Relaxed structures from a DFT study of P at the Σ11 (332)[1-10] symmetric tilt grain boundary in bcc Mo

They can include metastable forms and reference structures, such as a clean host or a free molecule. Learned potentials proposed many of the starting structures, and made any amorphous part.

A periodic cell (Mo151P), relaxed in r2SCAN with the first 24 atoms held:
152
Lattice="8.9117 5.225 0 -8.9117 5.225 0 0 0 25.9668" pbc="T T T"
Mo 0 1.098 0.653
Mo -4.456 6.323 0.653
Mo 0 6.323 0.653
Mo 4.456 6.323 0.653
Mo -6.684 4.911 0.96
Mo -2.228 4.911 0.96
Mo 2.228 4.911 0.96
Mo 6.684 4.911 0.96
Mo -4.456 3.46 1.868
Mo 0 3.46 1.868
Mo 4.456 3.46 1.868
Mo 0 8.685 1.868
Mo 0 0.848 24.099
Mo -4.456 6.073 24.099
Mo 0 6.073 24.099
Mo 4.456 6.073 24.099
Mo -2.228 2.299 25.007
Mo 2.228 2.299 25.007
Mo -2.228 7.524 25.007
Mo 2.228 7.524 25.007
Mo -4.456 3.711 25.314
Mo 0 3.711 25.314
Mo 4.456 3.711 25.314
Mo 0 8.936 25.314
Mo -2.229 7.246 2.448
Mo -2.23 2.022 2.456
Mo 2.227 2.024 2.451
Mo 2.226 7.248 2.453
Mo -4.458 5.805 3.15
Mo 0.001 0.58 3.151
Mo 0.002 5.805 3.15
Mo 4.453 5.803 3.151
Mo -6.685 4.392 3.787
Mo -2.227 4.392 3.785
Mo 2.229 4.391 3.786
Mo 6.684 4.392 3.787
Mo -4.459 2.958 4.493
Mo 0 2.957 4.493
Mo 4.46 2.961 4.492
Mo -0.009 8.186 4.492
Mo -2.228 1.528 5.144
Mo 2.229 1.534 5.148
Mo -2.228 6.761 5.147
Mo 2.229 6.758 5.149
Mo -0.001 0.1 5.829
Mo -4.462 5.325 5.817
Mo 0.006 5.327 5.818
Mo 4.457 5.327 5.828
Mo -2.228 3.894 6.485
Mo 2.229 3.897 6.493
Mo -2.228 9.123 6.519
Mo 2.224 9.121 6.491
Mo 0.006 2.469 7.166
Mo -4.463 7.697 7.164
Mo 0.01 7.696 7.165
Mo 4.454 7.695 7.167
Mo -2.228 6.265 7.808
Mo -6.685 6.264 7.854
Mo 2.23 6.265 7.854
Mo 6.684 6.26 7.86
Mo -4.469 4.837 8.478
Mo 0.013 4.837 8.479
Mo 4.438 4.845 8.5
Mo 0.02 10.068 8.5
Mo -2.226 3.391 9.172
Mo 2.224 3.412 9.22
Mo -2.228 8.614 9.222
Mo 2.234 8.639 9.22
Mo 0.025 2.001 9.838
Mo -4.489 7.205 9.804
Mo 0.035 7.206 9.805
Mo 4.435 7.226 9.84
Mo -2.229 5.721 10.431
Mo 6.686 5.782 10.508
Mo -6.626 5.789 10.634
Mo 2.174 5.79 10.636
Mo -4.447 4.373 11.093
Mo -0.008 4.375 11.091
Mo 4.427 4.35 11.069
Mo 0.03 9.575 11.068
Mo -2.224 2.982 12.01
Mo 2.223 2.836 12.184
Mo 2.242 8.063 12.186
Mo -0.023 1.551 12.332
Mo 4.482 6.777 12.332
Mo -3.749 6.905 12.329
Mo -0.696 6.9 12.329
P -2.223 8.979 12.252
Mo -4.476 4.206 13.607
Mo 0.03 4.209 13.606
Mo 4.452 4.197 13.61
Mo 0.011 9.424 13.61
Mo -6.642 5.628 13.925
Mo 2.196 5.628 13.93
Mo -2.223 5.493 14.102
Mo 6.688 5.645 14.076
Mo 0.027 1.823 14.839
Mo -4.505 7.019 14.817
Mo 0.055 7.024 14.817
Mo 4.437 7.046 14.841
Mo -2.224 3.216 15.448
Mo 2.24 3.24 15.425
Mo -2.223 8.415 15.382
Mo 2.226 8.465 15.424
Mo -4.466 4.664 16.145
Mo 0.018 4.664 16.144
Mo 4.446 4.665 16.129
Mo 0.015 9.891 16.129
Mo -6.684 6.076 16.772
Mo -2.225 6.075 16.779
Mo 2.233 6.076 16.772
Mo 6.687 6.069 16.765
Mo 0.008 2.281 17.472
Mo -4.455 7.507 17.466
Mo 0.006 7.508 17.463
Mo 4.455 7.505 17.474
Mo -2.226 3.7 18.131
Mo 2.234 3.697 18.131
Mo -2.226 8.921 18.098
Mo 2.225 8.923 18.131
Mo -4.456 5.127 18.804
Mo 0.006 5.128 18.804
Mo 4.459 5.123 18.8
Mo 0.003 10.349 18.799
Mo -2.226 1.324 19.475
Mo 2.23 1.326 19.473
Mo 2.229 6.55 19.473
Mo -2.226 6.551 19.474
Mo -4.454 2.748 20.146
Mo 0.001 2.748 20.146
Mo 4.462 2.749 20.143
Mo -0.004 7.974 20.144
Mo -6.683 4.174 20.823
Mo -2.226 4.176 20.826
Mo 2.23 4.174 20.824
Mo 6.686 4.173 20.823
Mo 0.002 0.368 21.473
Mo -4.458 5.595 21.474
Mo 0.001 5.594 21.474
Mo 4.454 5.594 21.473
Mo -2.227 1.797 22.178
Mo 2.229 1.799 22.18
Mo -2.227 7.024 22.18
Mo 2.229 7.024 22.181
Mo -4.456 3.205 22.818
Mo 0 3.204 22.817
Mo 4.455 3.206 22.817
Mo 0.001 8.43 22.817
Mo -6.685 4.649 23.515
Mo -2.228 4.648 23.51
Mo 2.228 4.649 23.515
Mo 6.683 4.649 23.511

A periodic cell (Mo152P), relaxed in r2SCAN with the first 24 atoms held:
153
Lattice="8.9117 5.225 0 -8.9117 5.225 0 0 0 25.9668" pbc="T T T"
Mo 0 1.098 0.653
Mo -4.456 6.323 0.653
Mo 0 6.323 0.653
Mo 4.456 6.323 0.653
Mo -6.684 4.911 0.96
Mo -2.228 4.911 0.96
Mo 2.228 4.911 0.96
Mo 6.684 4.911 0.96
Mo -4.456 3.46 1.868
Mo 0 3.46 1.868
Mo 4.456 3.46 1.868
Mo 0 8.685 1.868
Mo 0 0.848 24.099
Mo -4.456 6.073 24.099
Mo 0 6.073 24.099
Mo 4.456 6.073 24.099
Mo -2.228 2.299 25.007
Mo 2.228 2.299 25.007
Mo -2.228 7.524 25.007
Mo 2.228 7.524 25.007
Mo -4.456 3.711 25.314
Mo 0 3.711 25.314
Mo 4.456 3.711 25.314
Mo 0 8.936 25.314
Mo -2.229 2.038 2.443
Mo 2.227 2.036 2.442
Mo -2.228 7.26 2.44
Mo 2.227 7.261 2.441
Mo 0.001 0.596 3.137
Mo -4.458 5.82 3.138
Mo 0.001 5.819 3.137
Mo 4.455 5.821 3.138
Mo -6.684 4.415 3.771
Mo -2.229 4.416 3.769
Mo 2.227 4.415 3.771
Mo 6.684 4.418 3.769
Mo -4.457 2.986 4.477
Mo 0 2.986 4.478
Mo 4.453 2.985 4.473
Mo 0.003 8.21 4.472
Mo -2.225 1.57 5.116
Mo 2.227 1.566 5.12
Mo -2.227 6.792 5.115
Mo 2.232 6.791 5.119
Mo 0.005 0.143 5.797
Mo -4.458 5.364 5.801
Mo 0.004 5.363 5.801
Mo 4.452 5.369 5.797
Mo 6.686 3.947 6.45
Mo -6.678 3.943 6.469
Mo -2.226 3.946 6.462
Mo 2.227 3.942 6.468
Mo 0.004 2.522 7.14
Mo -4.466 7.741 7.126
Mo 0.016 7.739 7.126
Mo 4.458 7.746 7.139
Mo -6.68 6.32 7.814
Mo -2.226 6.311 7.795
Mo 2.228 6.32 7.814
Mo 6.685 6.34 7.801
Mo -4.451 4.898 8.47
Mo 0.004 4.897 8.47
Mo 4.444 4.911 8.454
Mo 0.02 10.137 8.455
Mo -2.224 8.725 9.044
Mo -2.223 3.462 9.161
Mo 2.225 3.466 9.173
Mo 2.241 8.689 9.172
Mo 0.015 2.066 9.814
Mo -4.46 7.288 9.778
Mo 0.011 7.287 9.779
Mo 4.449 7.291 9.813
Mo -6.64 5.846 10.525
Mo -2.221 5.828 10.459
Mo 2.195 5.843 10.526
Mo 6.69 5.877 10.488
Mo -4.435 4.434 11.122
Mo -0.011 4.433 11.124
Mo 4.406 4.452 11.099
Mo 0.059 9.675 11.098
Mo -2.226 8.39 11.54
Mo -2.225 2.935 11.966
Mo 2.271 2.945 11.962
Mo 2.193 8.174 11.96
Mo 0.019 1.538 12.33
Mo -4.398 6.777 12.34
Mo -0.049 6.78 12.339
Mo 4.445 6.764 12.328
Mo -4.559 4.024 13.635
Mo 0.105 4.025 13.636
Mo 4.578 4.075 13.648
Mo -2.225 5.094 13.576
Mo -0.121 9.3 13.648
P -2.225 7.497 13.651
Mo -6.753 5.458 13.906
Mo 2.302 5.456 13.906
Mo 6.685 5.605 13.979
Mo 0.015 1.692 14.889
Mo -4.446 6.901 14.924
Mo -0.007 6.899 14.924
Mo 4.443 6.917 14.889
Mo -2.227 3.129 15.412
Mo 2.273 3.137 15.43
Mo 2.187 8.362 15.429
Mo -2.227 8.479 15.727
Mo -4.448 4.59 16.146
Mo -0.008 4.588 16.145
Mo 4.441 4.615 16.177
Mo 0.018 9.838 16.177
Mo -6.674 6.004 16.783
Mo -2.227 5.99 16.821
Mo 2.219 6.005 16.784
Mo 6.684 6.038 16.83
Mo 0.012 2.229 17.491
Mo -4.46 7.45 17.527
Mo 0.007 7.449 17.526
Mo 4.447 7.455 17.491
Mo 2.227 3.649 18.136
Mo 2.229 8.872 18.137
Mo -2.228 3.648 18.15
Mo -2.229 8.902 18.249
Mo -4.457 5.078 18.819
Mo 0.003 5.077 18.819
Mo 4.449 5.092 18.84
Mo 0.01 10.315 18.839
Mo -2.227 1.306 19.502
Mo -6.684 6.509 19.495
Mo -2.227 6.505 19.505
Mo 2.228 6.508 19.496
Mo -4.459 2.718 20.167
Mo 0.003 2.718 20.165
Mo 4.445 2.71 20.175
Mo 0.011 7.936 20.176
Mo -6.68 4.146 20.841
Mo 2.226 4.146 20.841
Mo -2.228 4.15 20.842
Mo 6.684 4.148 20.86
Mo 0 0.35 21.49
Mo -4.456 5.572 21.488
Mo -0.002 5.57 21.488
Mo 4.453 5.575 21.49
Mo -2.227 1.784 22.198
Mo 2.226 1.779 22.197
Mo -2.227 7.005 22.199
Mo 2.23 7.004 22.199
Mo -4.457 3.193 22.826
Mo 0 3.193 22.825
Mo 4.451 3.191 22.83
Mo 0.004 8.416 22.83
Mo -6.684 4.638 23.523
Mo -2.228 4.637 23.527
Mo 2.228 4.637 23.523
Mo 6.683 4.639 23.528

A periodic cell (Mo152P), relaxed in r2SCAN with the first 24 atoms held:
153
Lattice="8.9117 5.225 0 -8.9117 5.225 0 0 0 25.9668" pbc="T T T"
Mo 0 1.098 0.653
Mo -4.456 6.323 0.653
Mo 0 6.323 0.653
Mo 4.456 6.323 0.653
Mo -6.684 4.911 0.96
Mo -2.228 4.911 0.96
Mo 2.228 4.911 0.96
Mo 6.684 4.911 0.96
Mo -4.456 3.46 1.868
Mo 0 3.46 1.868
Mo 4.456 3.46 1.868
Mo 0 8.685 1.868
Mo 0 0.848 24.099
Mo -4.456 6.073 24.099
Mo 0 6.073 24.099
Mo 4.456 6.073 24.099
Mo -2.228 2.299 25.007
Mo 2.228 2.299 25.007
Mo -2.228 7.524 25.007
Mo 2.228 7.524 25.007
Mo -4.456 3.711 25.314
Mo 0 3.711 25.314
Mo 4.456 3.711 25.314
Mo 0 8.936 25.314
Mo -2.229 2.023 2.446
Mo 2.228 2.024 2.44
Mo -2.229 7.248 2.443
Mo 2.227 7.247 2.439
Mo -0.004 0.578 3.137
Mo -4.452 5.803 3.137
Mo 0 5.804 3.141
Mo 4.456 5.805 3.142
Mo -6.683 4.391 3.767
Mo -2.226 4.39 3.769
Mo 2.229 4.396 3.769
Mo 6.682 4.39 3.769
Mo -4.457 2.956 4.479
Mo -0.003 2.961 4.477
Mo 4.457 2.96 4.477
Mo 0 8.181 4.479
Mo -2.228 1.531 5.125
Mo 2.23 1.533 5.106
Mo -2.222 6.756 5.125
Mo 2.23 6.76 5.124
Mo -0.009 0.095 5.791
Mo -4.443 5.32 5.791
Mo -0.003 5.326 5.8
Mo 4.46 5.327 5.802
Mo -2.227 3.893 6.471
Mo 2.229 3.916 6.465
Mo -2.227 9.118 6.471
Mo 2.23 9.114 6.462
Mo -0.006 2.476 7.126
Mo -4.443 7.701 7.127
Mo 0.002 7.687 7.146
Mo 4.461 7.686 7.146
Mo -6.683 6.286 7.716
Mo -2.224 6.255 7.83
Mo 2.229 6.256 7.816
Mo 6.685 6.256 7.83
Mo -4.447 4.832 8.44
Mo -0.002 10.058 8.44
Mo -0.006 4.838 8.475
Mo 4.47 4.838 8.475
Mo 2.234 3.42 9.138
Mo 2.233 8.598 9.145
Mo -2.233 3.387 9.184
Mo -2.214 8.612 9.184
Mo -0.013 1.997 9.789
Mo -4.435 7.221 9.789
Mo 0.011 7.197 9.821
Mo 4.451 7.197 9.822
Mo -6.679 5.863 10.237
Mo -2.266 5.745 10.536
Mo 6.732 5.747 10.537
Mo 2.232 5.741 10.556
Mo -4.459 4.283 11.042
Mo 0.012 9.509 11.041
Mo -0.009 4.301 11.077
Mo 4.475 4.301 11.078
Mo 2.232 2.99 11.989
Mo -2.151 2.838 12.063
Mo -2.296 8.066 12.059
Mo 0.125 1.459 12.317
P -6.682 4.882 12.312
Mo -0.103 6.634 12.332
Mo 4.562 6.635 12.331
Mo -4.575 6.684 12.317
Mo 2.23 7.703 12.394
Mo -0.015 4.146 13.637
Mo 4.472 4.146 13.636
Mo -4.509 4.161 13.626
Mo 0.058 9.385 13.626
Mo 2.229 5.54 14.001
Mo -2.266 5.556 14.007
Mo 6.726 5.553 14.003
Mo -6.683 5.768 14.425
Mo 0.018 7.04 14.845
Mo 4.44 7.039 14.843
Mo -0.054 1.832 14.867
Mo -4.4 7.056 14.868
Mo -2.265 3.225 15.44
Mo -2.188 8.452 15.439
Mo 2.228 3.256 15.477
Mo 2.231 8.434 15.509
Mo -4.447 4.67 16.188
Mo -0.01 4.672 16.153
Mo 4.469 4.673 16.152
Mo -0.007 9.896 16.188
Mo -2.219 6.072 16.794
Mo 2.229 6.068 16.806
Mo 6.676 6.073 16.794
Mo -6.683 6.109 16.922
Mo -0.014 2.294 17.511
Mo -4.438 7.519 17.51
Mo 0.002 7.505 17.496
Mo 4.458 7.504 17.496
Mo -2.23 3.704 18.154
Mo 2.228 3.723 18.165
Mo -2.226 8.929 18.153
Mo 2.229 8.921 18.172
Mo -4.441 5.124 18.84
Mo 0 5.13 18.827
Mo 4.458 5.129 18.826
Mo -0.013 10.348 18.84
Mo -2.231 1.327 19.499
Mo 2.228 1.331 19.517
Mo -2.224 6.552 19.497
Mo 2.228 6.556 19.504
Mo -4.453 2.748 20.167
Mo -0.004 2.753 20.171
Mo 4.459 2.753 20.17
Mo -0.004 7.974 20.166
Mo -2.225 4.175 20.847
Mo 2.228 4.18 20.85
Mo 6.682 4.175 20.846
Mo -6.683 4.177 20.85
Mo -0.004 0.37 21.495
Mo -4.455 5.595 21.494
Mo -0.002 5.596 21.489
Mo 4.455 5.596 21.488
Mo -2.228 1.8 22.196
Mo 2.228 1.803 22.199
Mo -2.228 7.025 22.195
Mo 2.228 7.025 22.197
Mo -4.455 3.205 22.829
Mo -0.002 3.207 22.829
Mo 4.456 3.206 22.829
Mo -0.002 8.43 22.829
Mo -6.685 4.648 23.528
Mo -2.228 4.649 23.525
Mo 6.683 4.649 23.526
Mo 2.227 4.651 23.525

A slab (Mo152P), relaxed in r2SCAN with the first 24 atoms held:
153
Lattice="8.9117 5.225 0 -8.9117 5.225 0 0 0 37.54" pbc="T T F"
Mo -0.002 0.821 16.909
Mo -4.458 6.046 16.909
Mo -0.002 6.046 16.909
Mo 4.454 6.046 16.909
Mo -2.23 2.281 17.808
Mo 2.226 2.281 17.808
Mo -2.23 7.506 17.808
Mo 2.226 7.506 17.808
Mo -4.458 3.699 18.123
Mo -0.002 3.699 18.123
Mo 4.454 3.699 18.123
Mo -0.002 8.924 18.123
Mo -0.002 1.111 19.419
Mo -4.458 6.336 19.419
Mo -0.002 6.336 19.419
Mo 4.454 6.336 19.419
Mo -6.686 4.928 19.713
Mo -2.23 4.928 19.713
Mo 2.226 4.928 19.713
Mo 6.682 4.928 19.713
Mo -4.458 3.476 20.641
Mo -0.002 3.476 20.641
Mo 4.454 3.476 20.641
Mo -0.002 8.701 20.641
P -2.227 7.895 5.959
Mo -4.438 4.181 6.479
Mo -0.018 4.181 6.478
Mo 4.526 4.166 6.484
Mo -0.068 9.39 6.484
Mo 6.685 5.542 7.024
Mo -6.658 5.551 7.033
Mo -2.227 5.56 6.998
Mo 2.199 5.551 7.034
Mo 0.012 1.792 7.612
Mo -4.435 7.02 7.563
Mo -0.021 7.021 7.56
Mo 4.443 7.015 7.61
Mo -2.227 3.099 8.166
Mo 2.247 3.164 8.155
Mo 2.213 8.389 8.157
Mo -2.23 8.421 8.361
Mo -4.439 4.61 8.898
Mo -0.016 4.609 8.9
Mo 4.452 4.622 8.924
Mo 0.005 9.846 8.925
Mo -6.662 6.012 9.545
Mo 2.206 6.013 9.544
Mo -2.227 6.006 9.582
Mo 6.684 6.021 9.578
Mo 0.009 2.242 10.243
Mo 4.449 7.467 10.242
Mo -4.46 7.462 10.253
Mo 0.004 7.463 10.252
Mo -2.23 3.653 10.924
Mo 2.224 3.654 10.922
Mo 2.229 8.879 10.922
Mo -2.229 8.882 10.982
Mo -4.456 5.082 11.624
Mo 0 5.083 11.624
Mo 4.449 5.086 11.628
Mo 0.005 10.31 11.628
Mo -6.684 6.517 12.284
Mo -2.229 6.512 12.289
Mo 2.225 6.518 12.284
Mo 6.682 6.525 12.285
Mo -4.459 2.719 12.955
Mo -0.001 2.719 12.954
Mo 4.443 2.716 12.964
Mo 0.008 7.941 12.964
Mo -6.683 4.139 13.637
Mo -2.23 4.139 13.641
Mo 2.226 4.14 13.638
Mo 6.682 4.139 13.644
Mo -0.002 0.337 14.275
Mo -4.458 5.56 14.275
Mo -0.003 5.559 14.275
Mo 4.452 5.561 14.275
Mo -2.23 1.767 14.982
Mo 2.224 1.764 14.98
Mo -2.23 6.989 14.981
Mo 2.227 6.989 14.981
Mo -4.459 3.174 15.619
Mo -0.003 3.174 15.619
Mo 4.452 3.173 15.621
Mo -0.002 8.398 15.621
Mo -6.687 4.621 16.309
Mo -2.231 4.621 16.313
Mo 2.225 4.62 16.309
Mo 6.681 4.621 16.309
Mo -2.231 2.045 21.228
Mo 2.225 2.045 21.228
Mo -2.231 7.27 21.228
Mo 2.225 7.271 21.228
Mo -0.003 0.598 21.921
Mo -4.459 5.823 21.92
Mo -0.003 5.823 21.921
Mo 4.452 5.823 21.921
Mo -6.686 4.416 22.561
Mo -2.23 4.416 22.561
Mo 2.226 4.416 22.561
Mo 6.681 4.416 22.561
Mo -4.459 2.986 23.265
Mo -0.003 2.985 23.265
Mo 4.453 2.986 23.265
Mo -0.003 8.21 23.265
Mo -2.23 1.564 23.898
Mo 2.226 1.564 23.898
Mo -2.23 6.789 23.898
Mo 2.226 6.789 23.898
Mo -0.003 0.144 24.584
Mo -4.459 5.369 24.584
Mo -0.003 5.369 24.584
Mo 4.453 5.369 24.584
Mo -6.687 3.94 25.254
Mo -2.231 3.94 25.254
Mo 2.225 3.94 25.254
Mo 6.681 3.94 25.254
Mo -0.001 2.508 25.91
Mo -4.457 7.733 25.911
Mo -0.002 7.733 25.911
Mo 4.455 7.733 25.91
Mo -6.687 6.303 26.613
Mo -2.231 6.303 26.613
Mo 2.225 6.303 26.613
Mo 6.681 6.303 26.613
Mo -4.456 4.893 27.289
Mo -0.001 4.893 27.289
Mo 4.455 4.893 27.289
Mo -0.001 10.118 27.289
Mo -2.23 3.434 27.971
Mo 2.226 3.434 27.971
Mo -2.23 8.659 27.971
Mo 2.226 8.659 27.971
Mo -0.001 2.046 28.63
Mo -4.457 7.271 28.63
Mo -0.001 7.271 28.63
Mo 4.455 7.27 28.63
Mo -6.684 5.803 29.36
Mo -2.228 5.803 29.36
Mo 2.228 5.803 29.36
Mo 6.684 5.803 29.36
Mo -4.458 4.456 29.92
Mo -0.002 4.456 29.92
Mo 4.454 4.456 29.92
Mo -0.002 9.681 29.92
Mo -2.231 2.964 30.494
Mo 2.225 2.964 30.494
Mo -2.231 8.189 30.494
Mo 2.225 8.189 30.494
Mo -0.003 1.623 31.054
Mo -4.459 6.848 31.054
Mo -0.002 6.848 31.054
Mo 4.453 6.848 31.054

A slab (Mo151P), relaxed in r2SCAN with the first 24 atoms held:
152
Lattice="8.9117 5.225 0 -8.9117 5.225 0 0 0 37.54" pbc="T T F"
Mo -0.002 0.821 16.909
Mo -4.458 6.046 16.909
Mo -0.002 6.046 16.909
Mo 4.454 6.046 16.909
Mo -2.23 2.281 17.808
Mo 2.226 2.281 17.808
Mo -2.23 7.506 17.808
Mo 2.226 7.506 17.808
Mo -4.458 3.699 18.123
Mo -0.002 3.699 18.123
Mo 4.454 3.699 18.123
Mo -0.002 8.924 18.123
Mo -0.002 1.111 19.419
Mo -4.458 6.336 19.419
Mo -0.002 6.336 19.419
Mo 4.454 6.336 19.419
Mo -6.686 4.928 19.713
Mo -2.23 4.928 19.713
Mo 2.226 4.928 19.713
Mo 6.682 4.928 19.713
Mo -4.458 3.476 20.641
Mo -0.002 3.476 20.641
Mo 4.454 3.476 20.641
Mo -0.002 8.701 20.641
Mo -4.458 4.2 6.489
Mo -0.002 4.199 6.489
Mo 4.454 4.2 6.489
Mo -0.002 9.425 6.489
Mo -6.687 5.541 7.049
Mo -2.231 5.542 7.049
Mo 2.225 5.541 7.049
Mo 6.681 5.542 7.049
Mo -0.002 1.808 7.622
Mo -4.458 7.033 7.622
Mo -0.002 7.033 7.622
Mo 4.454 7.033 7.622
Mo -2.228 3.155 8.182
Mo 2.228 3.155 8.182
Mo -2.228 8.38 8.182
Mo 2.228 8.38 8.182
Mo -4.457 4.622 8.912
Mo -0.001 4.622 8.912
Mo 4.455 4.622 8.912
Mo -0.001 9.847 8.912
Mo -6.685 6.011 9.571
Mo -2.229 6.011 9.571
Mo 2.227 6.011 9.571
Mo 6.682 6.011 9.571
Mo 0 2.244 10.254
Mo -4.456 7.469 10.254
Mo 0 7.469 10.254
Mo 4.456 7.469 10.254
Mo -2.231 3.654 10.929
Mo 2.225 3.654 10.929
Mo -2.231 8.88 10.929
Mo 2.225 8.879 10.929
Mo -4.457 5.084 11.631
Mo -0.001 5.084 11.632
Mo 4.455 5.084 11.632
Mo -0.001 10.309 11.632
Mo -6.686 6.516 12.288
Mo -2.231 6.516 12.288
Mo 2.226 6.516 12.288
Mo 6.681 6.516 12.289
Mo -4.459 2.72 12.957
Mo -0.003 2.72 12.957
Mo 4.453 2.72 12.957
Mo -0.003 7.945 12.957
Mo -6.686 4.139 13.642
Mo -2.23 4.139 13.642
Mo 2.226 4.139 13.642
Mo 6.682 4.139 13.642
Mo -0.003 0.336 14.277
Mo -4.459 5.561 14.277
Mo -0.003 5.561 14.277
Mo 4.453 5.561 14.277
Mo -2.23 1.766 14.98
Mo 2.225 1.766 14.98
Mo -2.23 6.991 14.98
Mo 2.226 6.991 14.98
Mo -4.459 3.174 15.62
Mo -0.003 3.174 15.62
Mo 4.453 3.174 15.621
Mo -0.003 8.399 15.62
Mo -6.687 4.621 16.311
Mo -2.231 4.622 16.311
Mo 2.225 4.622 16.311
Mo 6.681 4.621 16.311
Mo -2.23 2.045 21.228
Mo 2.223 2.045 21.225
Mo -2.229 7.27 21.224
Mo 2.226 7.271 21.227
Mo -0.003 0.599 21.922
Mo -4.46 5.822 21.92
Mo -0.003 5.824 21.922
Mo 4.453 5.825 21.919
Mo -6.687 4.416 22.56
Mo -2.229 4.416 22.561
Mo 2.225 4.416 22.559
Mo 6.683 4.416 22.561
Mo -4.458 2.985 23.265
Mo -0.003 2.986 23.263
Mo 4.453 2.986 23.253
Mo -0.002 8.211 23.263
Mo -2.232 1.564 23.898
Mo 2.227 1.565 23.898
Mo -2.23 6.789 23.898
Mo 2.227 6.789 23.898
Mo 0.001 0.146 24.585
Mo -4.458 5.365 24.584
Mo -0.003 5.371 24.587
Mo 4.454 5.37 24.58
Mo -6.685 3.936 25.251
Mo -2.229 3.938 25.252
Mo 2.223 3.94 25.253
Mo 6.684 3.94 25.253
Mo -0.004 2.509 25.908
Mo -4.456 7.738 25.893
Mo 0.001 7.735 25.907
Mo 4.456 7.729 25.92
Mo -6.682 6.298 26.618
Mo -2.232 6.299 26.617
Mo 2.227 6.305 26.618
Mo 6.683 6.305 26.615
Mo -4.456 4.877 27.279
Mo -0.011 4.896 27.305
Mo 4.456 4.875 27.305
Mo 0.012 10.119 27.305
Mo -2.233 3.435 27.977
Mo 2.211 3.442 27.96
Mo -2.211 8.667 27.96
Mo 2.231 8.66 27.976
Mo -4.456 7.269 28.507
Mo -0.004 2.044 28.623
Mo 4.457 7.242 28.634
Mo 0.003 7.268 28.623
Mo -6.635 5.831 29.379
Mo -2.275 5.831 29.38
Mo 2.227 5.793 29.362
Mo 6.684 5.792 29.361
Mo 4.456 4.421 29.927
Mo -4.457 4.47 29.928
Mo -0.006 4.475 29.927
Mo 0.003 9.7 29.926
Mo -2.224 2.966 30.489
Mo 2.197 2.954 30.47
Mo -2.201 8.179 30.47
Mo 2.222 8.19 30.488
P -4.461 6.927 30.938
Mo -0.026 1.641 31.05
Mo 4.454 6.849 31.047
Mo 0.018 6.87 31.051
